Relaxed structures from a DFT study of one He atom in amorphous sp²-bonded BN

They can include metastable forms, forms that only their symmetry keeps from distorting, and reference structures, such as a clean host or a free molecule. Many lattices were held, and may come from another functional. Learned potentials proposed many of the starting structures, and made any amorphous part.

A cell of the film with one added He (66 B, 1 He and 66 N atoms), relaxed in r2SCAN+rVV10:
133
Lattice="10.7095 0.0371 0.2202 0.0365 11.1966 -0.1122 0.2202 -0.1127 10.8775" pbc="T T T"
N 2.17 4.268 0.018
N 4.502 5.294 0.05
N 5.904 3.213 0.165
N 3.976 1.592 0.261
N 2.653 7.018 0.318
N 6.744 0.845 0.408
B 6.997 2.303 0.488
B 9.311 7.525 0.48
B 9.752 3.077 0.574
B 5.713 4.6 0.598
B 3.446 8.186 0.551
N 10.305 1.647 0.844
N 8.216 2.954 0.835
B 3.529 5.983 0.904
N 5.861 9.747 0.858
B 9.824 9.856 0.889
N 8.541 6.465 1.208
B 2.264 3.55 1.254
N 10.116 8.455 1.252
B 6.595 10.996 1.272
B 0.693 1.574 1.491
B 3.807 1.927 1.656
N 6.501 5.071 1.742
B 5.588 8.569 1.717
N 9.761 4.208 1.843
B 7.166 6.394 1.757
N 4.194 8.163 1.804
N 3.588 3.377 1.88
B 9.599 5.715 1.882
N 1.169 2.91 1.985
B 8.39 3.558 2.063
N 9.656 10.641 2.109
N 1.199 0.389 2.187
N 3.604 5.782 2.354
N 6.533 7.583 2.4
B 0.132 3.743 2.499
B 10.692 7.945 2.543
N 7.227 11.13 2.602
B 4.084 4.427 2.683
N 10.55 6.48 2.699
N 3.643 1.021 2.758
B 3.701 7.143 2.801
B 8.444 10.393 2.844
B 10.731 11.061 2.898
B 2.421 0.297 2.991
B 6.45 4.186 2.973
N 7.656 3.463 3.323
N 0.898 8.533 3.325
N 5.196 4.056 3.604
B 0.318 5.777 3.687
B 5.999 7.687 3.777
B 6.773 0.554 3.941
B 1.1 9.894 3.901
B 4.359 1.269 4.032
N 10.787 4.383 4.003
N 8.545 9.575 4.037
N 2.382 10.615 4.023
B 1.708 7.569 4.104
N 3.138 7.592 4.092
N 6.128 9.059 4.259
N 5.397 0.306 4.406
N 10.677 10.819 4.385
B 8.09 2.691 4.527
N 1.068 6.44 4.744
N 5.301 6.77 4.663
B 5.211 10.083 4.67
N 7.762 1.328 4.837
B 7.474 8.989 4.775
B 4.673 3.603 4.894
B 9.437 10.291 4.893
N 3.967 2.353 4.958
B 4.025 7.318 5.137
B 10.272 4.089 5.287
B 3.067 10.788 5.291
B 5.746 5.679 5.46
N 4.11 9.828 5.526
N 8.88 3.487 5.568
N 7.182 5.738 5.782
B 1.398 5.574 5.906
N 4.756 4.601 5.961
N 0.387 4.582 6.095
N 7.788 8.351 6.083
B 8.219 0.772 6.218
B 3.271 1.982 6.18
N 8.825 10.614 6.202
B 7.879 4.562 6.257
N 2.908 0.588 6.449
B 7.615 6.991 6.575
N 3.789 7.65 6.553
B 3.826 9.074 6.704
B 3.511 4.447 6.755
N 2.513 5.574 6.913
B 8.418 9.385 6.933
N 3.155 3.032 7.18
B 8.906 2.958 7.192
N 8.241 1.64 7.347
B 2.968 6.897 7.435
N 8.05 4.199 7.592
B 10.65 4.353 7.641
He 0.565 10.462 7.586
B 3.23 0.045 7.784
N 10.271 3.015 7.847
N 8.083 6.735 7.926
N 3.383 9.771 7.897
B 8.638 5.406 8.101
N 8.81 9.071 8.314
N 10.047 5.42 8.415
B 3.472 2.472 8.477
B 8.525 1.034 8.618
B 8.782 7.714 8.742
N 3.441 1.032 8.805
N 2.698 7.499 8.758
N 7.771 11.078 8.922
B 3.329 8.833 9.038
B 10.253 2.691 9.222
B 8.842 10.124 9.316
N 4.218 3.305 9.395
B 10.485 6.259 9.439
N 9.539 1.456 9.532
N 5.36 10.86 9.648
N 1.046 5.852 9.832
B 2.194 6.757 9.921
N 9.587 7.314 9.903
B 6.679 0.14 9.972
B 4.225 0.619 9.957
B 1.098 4.473 10.234
N 10.716 3.539 10.288
B 3.759 4.34 10.257
N 3.908 9.044 10.388
B 4.885 2.616 10.499
N 9.69 10.407 10.513
B 5.121 9.825 10.608
B 9.892 0.691 10.715

A cell of the film with one added He (66 B, 1 He and 66 N atoms), relaxed in r2SCAN+rVV10:
133
Lattice="10.7095 0.0371 0.2202 0.0365 11.1966 -0.1122 0.2202 -0.1127 10.8775" pbc="T T T"
N 2.171 4.265 0.022
N 4.502 5.29 0.056
N 5.904 3.21 0.17
N 3.976 1.589 0.266
N 2.653 7.015 0.324
N 6.744 0.842 0.411
B 6.996 2.299 0.492
B 9.31 7.521 0.486
B 9.752 3.073 0.577
B 5.713 4.597 0.604
B 3.445 8.183 0.558
N 10.306 1.643 0.848
N 8.216 2.95 0.838
B 3.529 5.98 0.911
N 5.86 9.744 0.863
B 9.823 9.852 0.894
N 8.54 6.461 1.213
B 2.264 3.546 1.259
N 10.114 8.451 1.257
B 6.594 10.993 1.276
B 0.694 1.569 1.495
B 3.807 1.924 1.661
N 6.5 5.067 1.749
B 5.589 8.566 1.722
N 9.761 4.204 1.846
B 7.166 6.391 1.764
N 4.195 8.16 1.81
N 3.588 3.374 1.885
B 9.599 5.711 1.885
N 1.17 2.906 1.989
B 8.39 3.553 2.067
N 9.655 10.638 2.113
N 1.2 0.384 2.189
N 3.605 5.779 2.361
N 6.533 7.581 2.407
B 0.132 3.738 2.502
B 10.693 7.94 2.546
N 7.225 11.128 2.606
B 4.084 4.423 2.689
N 10.551 6.475 2.701
N 3.643 1.018 2.763
B 3.703 7.14 2.807
B 8.443 10.393 2.85
B 10.732 11.057 2.901
B 2.422 0.293 2.994
B 6.45 4.181 2.979
N 7.656 3.458 3.327
N 0.898 8.528 3.328
N 5.196 4.05 3.61
B 0.32 5.771 3.687
B 5.998 7.685 3.785
B 6.773 0.551 3.946
B 1.101 9.89 3.902
B 4.357 1.266 4.038
N 10.786 4.378 4.006
N 8.542 9.58 4.046
N 2.383 10.611 4.026
B 1.71 7.565 4.105
N 3.139 7.593 4.098
N 6.126 9.057 4.267
N 5.396 0.304 4.412
N 10.679 10.816 4.385
B 8.09 2.686 4.532
N 1.072 6.433 4.743
N 5.301 6.767 4.67
B 5.209 10.083 4.678
N 7.764 1.323 4.843
B 7.473 8.99 4.782
B 4.671 3.597 4.901
B 9.441 10.29 4.899
N 3.962 2.348 4.966
B 4.025 7.318 5.144
B 10.271 4.086 5.291
B 3.061 10.786 5.298
B 5.746 5.675 5.465
N 4.108 9.831 5.536
N 8.879 3.485 5.573
N 7.181 5.736 5.788
B 1.399 5.572 5.908
N 4.755 4.596 5.967
N 0.386 4.581 6.098
N 7.789 8.352 6.089
B 8.223 0.769 6.225
B 3.262 1.979 6.186
N 8.838 10.613 6.213
B 7.879 4.56 6.262
N 2.891 0.585 6.456
B 7.615 6.99 6.58
N 3.787 7.65 6.559
He 0.761 9.051 6.66
B 3.823 9.074 6.712
B 3.51 4.444 6.76
N 2.513 5.572 6.916
B 8.421 9.384 6.939
N 3.151 3.029 7.187
B 8.906 2.956 7.196
N 8.24 1.639 7.352
B 2.969 6.894 7.441
N 8.051 4.197 7.597
B 10.65 4.351 7.644
B 3.216 0.042 7.792
N 10.273 3.013 7.85
N 8.084 6.733 7.931
N 3.375 9.77 7.905
B 8.639 5.404 8.106
N 8.809 9.068 8.321
N 10.049 5.417 8.42
B 3.47 2.47 8.483
B 8.528 1.03 8.621
B 8.783 7.711 8.747
N 3.436 1.029 8.812
N 2.699 7.495 8.765
N 7.772 11.076 8.927
B 3.325 8.83 9.046
B 10.256 2.686 9.224
B 8.843 10.121 9.321
N 4.218 3.303 9.4
B 10.486 6.256 9.444
N 9.546 1.449 9.533
N 5.359 10.856 9.651
N 1.047 5.849 9.838
B 2.195 6.753 9.928
N 9.587 7.311 9.909
B 6.679 0.136 9.975
B 4.224 0.616 9.961
B 1.098 4.469 10.238
N 10.718 3.535 10.291
B 3.76 4.337 10.262
N 3.906 9.043 10.395
B 4.886 2.613 10.504
N 9.691 10.404 10.518
B 5.12 9.823 10.613
B 9.896 0.686 10.718

A cell of the film with one added He (66 B, 1 He and 66 N atoms), relaxed in r2SCAN+rVV10:
133
Lattice="10.7095 0.0371 0.2202 0.0365 11.1966 -0.1122 0.2202 -0.1127 10.8775" pbc="T T T"
N 2.172 4.268 0.019
N 4.504 5.291 0.051
N 5.905 3.211 0.164
N 3.977 1.59 0.262
N 2.656 7.017 0.319
N 6.746 0.843 0.402
B 6.997 2.3 0.485
B 9.307 7.521 0.484
B 9.752 3.074 0.575
B 5.713 4.597 0.601
B 3.445 8.187 0.551
N 10.305 1.644 0.846
N 8.216 2.951 0.836
B 3.532 5.982 0.906
N 5.86 9.746 0.852
B 9.823 9.851 0.887
N 8.538 6.462 1.215
B 2.266 3.548 1.255
N 10.116 8.451 1.251
B 6.596 10.994 1.266
B 0.695 1.57 1.49
B 3.808 1.927 1.656
N 6.499 5.066 1.749
B 5.587 8.57 1.715
N 9.761 4.205 1.847
B 7.163 6.391 1.764
N 4.194 8.165 1.803
N 3.59 3.377 1.881
B 9.599 5.712 1.885
N 1.172 2.906 1.983
B 8.39 3.553 2.065
N 9.656 10.637 2.105
N 1.201 0.383 2.182
N 3.608 5.783 2.357
N 6.528 7.582 2.404
B 0.135 3.74 2.498
B 10.697 7.942 2.54
N 7.226 11.127 2.597
B 4.085 4.425 2.686
N 10.554 6.477 2.697
N 3.643 1.022 2.758
B 3.705 7.144 2.801
B 8.443 10.39 2.841
B 10.733 11.055 2.892
B 2.423 0.294 2.988
B 6.449 4.179 2.979
N 7.655 3.456 3.325
N 0.905 8.53 3.319
N 5.194 4.048 3.61
B 0.326 5.776 3.683
B 5.996 7.686 3.784
B 6.775 0.55 3.938
B 1.105 9.891 3.896
B 4.354 1.269 4.034
N 10.799 4.382 4.001
N 8.542 9.573 4.035
N 2.386 10.613 4.021
B 1.716 7.57 4.101
N 3.146 7.598 4.094
N 6.124 9.059 4.268
N 5.398 0.308 4.402
N 10.68 10.811 4.377
B 8.096 2.684 4.528
N 1.077 6.441 4.74
N 5.304 6.766 4.673
B 5.209 10.089 4.675
N 7.771 1.319 4.837
B 7.473 8.987 4.776
B 4.666 3.595 4.9
B 9.444 10.28 4.888
N 3.951 2.348 4.964
B 4.028 7.32 5.143
B 10.279 4.09 5.284
B 3.057 10.793 5.297
B 5.747 5.671 5.465
N 4.109 9.845 5.538
N 8.891 3.482 5.565
N 7.184 5.728 5.784
B 1.403 5.578 5.904
N 4.755 4.593 5.967
N 0.39 4.588 6.093
N 7.793 8.344 6.081
B 8.245 0.764 6.213
B 3.245 1.983 6.183
N 8.845 10.602 6.202
B 7.887 4.554 6.256
N 2.871 0.59 6.455
B 7.618 6.983 6.575
N 3.785 7.658 6.556
B 3.813 9.083 6.708
B 3.508 4.445 6.76
N 2.515 5.576 6.914
B 8.428 9.376 6.93
He 5.615 1.306 7.19
N 3.142 3.031 7.186
B 8.93 2.953 7.188
N 8.281 1.631 7.338
B 2.968 6.9 7.438
N 8.064 4.189 7.59
B 10.661 4.356 7.642
B 3.186 0.047 7.793
N 10.294 3.016 7.849
N 8.084 6.728 7.927
N 3.352 9.775 7.9
B 8.645 5.4 8.1
N 8.813 9.065 8.314
N 10.054 5.42 8.416
B 3.453 2.47 8.485
B 8.545 1.028 8.611
B 8.781 7.708 8.743
N 3.408 1.03 8.818
N 2.694 7.498 8.761
N 7.775 11.079 8.915
B 3.314 8.836 9.041
B 10.266 2.688 9.223
B 8.845 10.121 9.312
N 4.215 3.301 9.395
B 10.485 6.257 9.444
N 9.553 1.451 9.53
N 5.357 10.864 9.639
N 1.045 5.851 9.839
B 2.194 6.755 9.925
N 9.581 7.308 9.908
B 6.68 0.14 9.964
B 4.214 0.617 9.957
B 1.099 4.472 10.238
N 10.719 3.538 10.292
B 3.761 4.338 10.258
N 3.903 9.048 10.387
B 4.886 2.613 10.498
N 9.69 10.404 10.511
B 5.119 9.828 10.602
B 9.897 0.687 10.715

A cell of the film with one added He (66 B, 1 He and 66 N atoms), relaxed in r2SCAN+rVV10:
133
Lattice="10.7095 0.0371 0.2202 0.0365 11.1966 -0.1122 0.2202 -0.1127 10.8775" pbc="T T T"
N 2.169 4.26 0.026
N 4.498 5.284 0.065
N 5.906 3.211 0.169
N 3.978 1.592 0.263
N 2.656 7.013 0.322
N 6.744 0.842 0.405
B 6.997 2.3 0.488
B 9.314 7.524 0.478
B 9.752 3.073 0.574
B 5.712 4.597 0.607
B 3.447 8.182 0.554
N 10.306 1.644 0.844
N 8.217 2.95 0.836
B 3.527 5.978 0.915
N 5.859 9.746 0.859
B 9.824 9.855 0.89
N 8.54 6.465 1.206
B 2.263 3.544 1.264
N 10.115 8.455 1.253
B 6.593 10.995 1.271
B 0.694 1.57 1.492
B 3.809 1.925 1.659
N 6.504 5.07 1.748
B 5.589 8.568 1.72
N 9.761 4.208 1.841
B 7.167 6.394 1.762
N 4.196 8.16 1.807
N 3.586 3.373 1.889
B 9.598 5.715 1.88
N 1.166 2.905 1.992
B 8.39 3.557 2.063
N 9.656 10.642 2.108
N 1.203 0.383 2.182
N 3.602 5.78 2.365
N 6.534 7.583 2.407
B 0.129 3.741 2.5
B 10.691 7.944 2.544
N 7.224 11.133 2.6
B 4.083 4.423 2.691
N 10.548 6.48 2.699
N 3.646 1.017 2.759
B 3.701 7.142 2.806
B 8.443 10.4 2.844
B 10.734 11.059 2.895
B 2.425 0.292 2.989
B 6.452 4.185 2.978
N 7.658 3.462 3.324
N 0.895 8.532 3.327
N 5.198 4.052 3.609
B 0.315 5.776 3.687
B 5.997 7.689 3.785
B 6.773 0.555 3.942
B 1.101 9.893 3.9
B 4.357 1.268 4.036
N 10.781 4.383 4.002
N 8.542 9.589 4.04
N 2.384 10.612 4.022
B 1.706 7.568 4.105
N 3.135 7.596 4.094
N 6.127 9.061 4.266
N 5.398 0.308 4.412
N 10.681 10.822 4.38
B 8.091 2.689 4.529
N 1.067 6.438 4.744
N 5.297 6.773 4.671
B 5.21 10.087 4.678
N 7.764 1.326 4.838
B 7.475 8.997 4.776
B 4.672 3.599 4.898
B 9.443 10.298 4.892
N 3.961 2.35 4.962
B 4.019 7.323 5.142
B 10.272 4.085 5.288
B 3.061 10.79 5.296
B 5.745 5.68 5.464
N 4.108 9.837 5.536
N 8.879 3.486 5.57
N 7.182 5.742 5.785
B 1.399 5.571 5.905
N 4.755 4.599 5.963
N 0.394 4.573 6.093
N 7.796 8.359 6.082
B 8.223 0.774 6.22
B 3.261 1.982 6.183
N 8.843 10.621 6.206
B 7.881 4.565 6.258
N 2.888 0.589 6.453
B 7.63 6.996 6.569
N 3.773 7.657 6.554
B 3.812 9.079 6.709
B 3.509 4.446 6.756
N 2.512 5.574 6.914
B 8.434 9.389 6.931
N 3.151 3.032 7.184
B 8.906 2.957 7.194
N 8.234 1.642 7.35
B 2.959 6.899 7.437
N 8.056 4.203 7.594
B 10.659 4.345 7.64
B 3.209 0.047 7.79
N 10.273 3.009 7.846
N 8.114 6.74 7.913
N 3.361 9.774 7.902
B 8.655 5.408 8.095
N 8.832 9.074 8.31
N 10.063 5.414 8.415
He 5.475 5.958 8.38
B 3.47 2.473 8.481
B 8.523 1.031 8.618
B 8.806 7.716 8.734
N 3.434 1.033 8.81
N 2.693 7.497 8.763
N 7.772 11.071 8.92
B 3.318 8.833 9.043
B 10.253 2.686 9.221
B 8.85 10.123 9.314
N 4.219 3.307 9.398
B 10.495 6.252 9.441
N 9.539 1.451 9.531
N 5.358 10.857 9.646
N 1.052 5.844 9.839
B 2.197 6.751 9.927
N 9.598 7.31 9.902
B 6.679 0.134 9.969
B 4.223 0.618 9.958
B 1.099 4.465 10.238
N 10.716 3.535 10.288
B 3.757 4.334 10.267
N 3.904 9.042 10.39
B 4.887 2.615 10.501
N 9.692 10.406 10.514
B 5.118 9.824 10.609
B 9.894 0.688 10.714

A cell of the film with one added He (66 B, 1 He and 66 N atoms), relaxed in r2SCAN+rVV10:
133
Lattice="10.7095 0.0371 0.2202 0.0365 11.1966 -0.1122 0.2202 -0.1127 10.8775" pbc="T T T"
N 2.174 4.239 0.018
N 4.504 5.266 0.059
N 5.912 3.193 0.166
N 3.984 1.573 0.258
N 2.659 6.994 0.318
N 6.749 0.823 0.402
B 7.002 2.28 0.486
B 9.318 7.505 0.478
B 9.756 3.056 0.573
B 5.718 4.578 0.603
B 3.45 8.162 0.55
N 10.312 1.626 0.841
N 8.221 2.929 0.837
B 3.532 5.959 0.91
N 5.863 9.727 0.857
B 9.829 9.837 0.888
N 8.545 6.446 1.205
B 2.268 3.526 1.258
N 10.119 8.436 1.252
B 6.598 10.976 1.268
B 0.7 1.552 1.489
B 3.815 1.906 1.654
N 6.507 5.052 1.745
B 5.592 8.549 1.717
N 9.766 4.189 1.84
B 7.171 6.376 1.76
N 4.2 8.139 1.803
N 3.592 3.354 1.883
B 9.602 5.696 1.879
N 1.172 2.888 1.989
B 8.395 3.538 2.063
N 9.661 10.625 2.106
N 1.209 0.365 2.179
N 3.605 5.759 2.36
N 6.538 7.566 2.405
B 0.134 3.722 2.498
B 10.695 7.925 2.542
N 7.229 11.116 2.598
B 4.087 4.404 2.686
N 10.552 6.46 2.698
N 3.653 0.999 2.755
B 3.704 7.121 2.802
B 8.448 10.384 2.842
B 10.74 11.042 2.892
B 2.431 0.273 2.984
B 6.455 4.168 2.976
N 7.661 3.446 3.324
N 0.9 8.513 3.325
N 5.201 4.033 3.605
B 0.319 5.756 3.685
B 6.002 7.672 3.783
B 6.777 0.537 3.94
B 1.107 9.875 3.897
B 4.362 1.25 4.032
N 10.785 4.363 4.002
N 8.548 9.573 4.039
N 2.391 10.593 4.017
B 1.709 7.549 4.102
N 3.139 7.576 4.09
N 6.132 9.044 4.264
N 5.402 0.29 4.409
N 10.688 10.804 4.377
B 8.093 2.673 4.528
N 1.07 6.418 4.742
N 5.301 6.755 4.668
B 5.215 10.069 4.676
N 7.768 1.309 4.836
B 7.481 8.981 4.775
B 4.675 3.582 4.895
B 9.449 10.282 4.89
N 3.964 2.333 4.958
B 4.022 7.304 5.138
B 10.273 4.068 5.288
B 3.066 10.772 5.292
B 5.748 5.664 5.462
N 4.113 9.819 5.533
N 8.879 3.471 5.572
N 7.185 5.726 5.785
B 1.402 5.552 5.904
N 4.759 4.581 5.96
N 0.394 4.557 6.093
N 7.802 8.343 6.08
B 8.226 0.756 6.219
B 3.264 1.965 6.179
N 8.851 10.605 6.205
B 7.882 4.549 6.259
N 2.891 0.572 6.449
N 3.774 7.639 6.55
B 7.632 6.981 6.569
B 3.814 9.061 6.705
B 3.514 4.429 6.755
N 2.515 5.555 6.912
B 8.442 9.373 6.929
B 8.904 2.94 7.193
N 3.156 3.014 7.18
N 8.235 1.624 7.349
B 2.961 6.882 7.434
N 8.053 4.186 7.595
B 10.658 4.328 7.639
B 3.213 0.029 7.786
N 10.271 2.992 7.845
N 8.113 6.724 7.914
N 3.365 9.756 7.899
B 8.653 5.39 8.096
N 8.842 9.056 8.306
N 10.061 5.396 8.415
He 5.433 6.121 8.414
B 3.476 2.455 8.476
B 8.526 1.012 8.616
B 8.81 7.699 8.733
N 3.441 1.015 8.805
N 2.694 7.48 8.759
N 7.777 11.05 8.918
B 3.32 8.815 9.04
B 10.254 2.669 9.22
B 8.858 10.105 9.311
N 4.227 3.288 9.392
B 10.496 6.234 9.439
N 9.541 1.433 9.53
N 5.363 10.837 9.643
N 1.054 5.825 9.834
B 2.2 6.733 9.923
N 9.601 7.293 9.901
B 6.684 0.114 9.967
B 4.23 0.599 9.953
B 1.103 4.446 10.234
N 10.719 3.517 10.286
B 3.764 4.315 10.261
N 3.908 9.023 10.387
B 4.894 2.596 10.496
N 9.699 10.388 10.512
B 5.123 9.804 10.606
B 9.899 0.67 10.713

A cell of the film with one added He (66 B, 1 He and 66 N atoms), relaxed in r2SCAN+rVV10:
133
Lattice="10.7095 0.0371 0.2202 0.0365 11.1966 -0.1122 0.2202 -0.1127 10.8775" pbc="T T T"
N 2.175 4.287 0.028
N 4.506 5.31 0.059
N 5.906 3.228 0.171
N 3.978 1.609 0.269
N 2.657 7.035 0.326
N 6.748 0.86 0.411
B 6.998 2.318 0.493
B 9.307 7.537 0.493
B 9.753 3.091 0.584
B 5.714 4.614 0.609
B 3.447 8.205 0.558
N 8.217 2.969 0.843
N 10.305 1.661 0.856
B 3.533 6 0.914
N 5.863 9.763 0.86
B 9.825 9.867 0.894
N 8.539 6.479 1.226
B 2.269 3.566 1.262
N 10.118 8.466 1.259
B 6.598 11.011 1.275
B 0.697 1.587 1.498
B 3.811 1.945 1.664
B 5.589 8.587 1.723
N 6.499 5.083 1.758
B 7.163 6.407 1.774
N 4.196 8.182 1.81
N 3.593 3.395 1.888
N 9.762 4.221 1.856
B 9.6 5.728 1.895
N 1.174 2.924 1.989
B 8.391 3.569 2.073
N 9.658 10.653 2.113
N 1.203 0.401 2.19
N 3.61 5.801 2.365
N 6.528 7.599 2.415
B 0.138 3.756 2.506
B 10.7 7.958 2.547
N 7.228 11.142 2.606
B 4.087 4.443 2.694
N 10.557 6.494 2.704
N 3.646 1.039 2.765
B 3.707 7.162 2.808
B 8.446 10.404 2.849
B 10.735 11.072 2.9
B 2.426 0.312 2.995
B 6.45 4.195 2.988
N 7.656 3.471 3.333
N 0.91 8.547 3.324
N 5.195 4.065 3.619
B 0.332 5.793 3.69
N 0.095 4.361 3.789
B 5.997 7.703 3.794
B 6.778 0.567 3.946
B 1.108 9.907 3.902
B 4.356 1.288 4.042
N 8.545 9.583 4.04
N 2.387 10.631 4.028
B 1.72 7.588 4.107
N 3.15 7.616 4.101
N 6.125 9.077 4.278
N 5.401 0.329 4.414
N 10.682 10.826 4.384
B 8.1 2.699 4.535
N 1.081 6.459 4.746
N 5.308 6.783 4.685
B 5.212 10.108 4.685
N 7.776 1.334 4.844
B 7.476 9 4.784
B 4.664 3.613 4.908
B 9.446 10.291 4.893
N 3.948 2.367 4.97
B 4.031 7.337 5.152
B 10.282 4.109 5.291
B 3.059 10.811 5.305
B 5.749 5.686 5.475
N 4.11 9.862 5.546
N 8.896 3.498 5.571
N 7.186 5.74 5.793
B 1.403 5.597 5.913
N 4.754 4.609 5.976
N 0.388 4.611 6.101
N 7.795 8.356 6.088
B 8.251 0.777 6.219
B 3.242 2.002 6.19
N 8.846 10.612 6.207
B 7.89 4.567 6.263
N 2.875 0.608 6.463
B 7.619 6.996 6.583
N 3.785 7.676 6.564
B 3.814 9.1 6.716
B 3.506 4.463 6.769
N 2.515 5.595 6.923
B 8.429 9.389 6.938
He 5.649 1.678 7.21
N 3.138 3.05 7.194
B 8.939 2.967 7.194
N 8.295 1.644 7.343
B 2.968 6.918 7.446
N 8.069 4.202 7.597
B 10.664 4.375 7.651
B 3.193 0.066 7.799
N 10.302 3.033 7.857
N 8.083 6.742 7.936
N 3.356 9.794 7.908
B 8.645 5.414 8.109
N 8.809 9.08 8.323
N 10.054 5.436 8.426
B 3.453 2.49 8.492
B 8.552 1.044 8.618
N 3.415 1.049 8.823
N 2.694 7.517 8.769
B 8.778 7.722 8.753
N 7.779 11.098 8.923
B 3.316 8.854 9.049
B 10.271 2.705 9.231
B 8.845 10.137 9.32
N 4.216 3.321 9.402
N 9.559 1.468 9.539
B 10.485 6.274 9.453
N 5.36 10.881 9.648
N 1.045 5.87 9.848
B 2.194 6.774 9.933
N 9.579 7.324 9.917
B 6.684 0.158 9.972
B 4.218 0.636 9.963
B 1.101 4.491 10.247
N 10.722 3.555 10.302
B 3.763 4.357 10.265
N 3.905 9.066 10.395
B 4.886 2.632 10.504
N 9.692 10.42 10.519
B 5.121 9.846 10.61
B 9.899 0.704 10.723
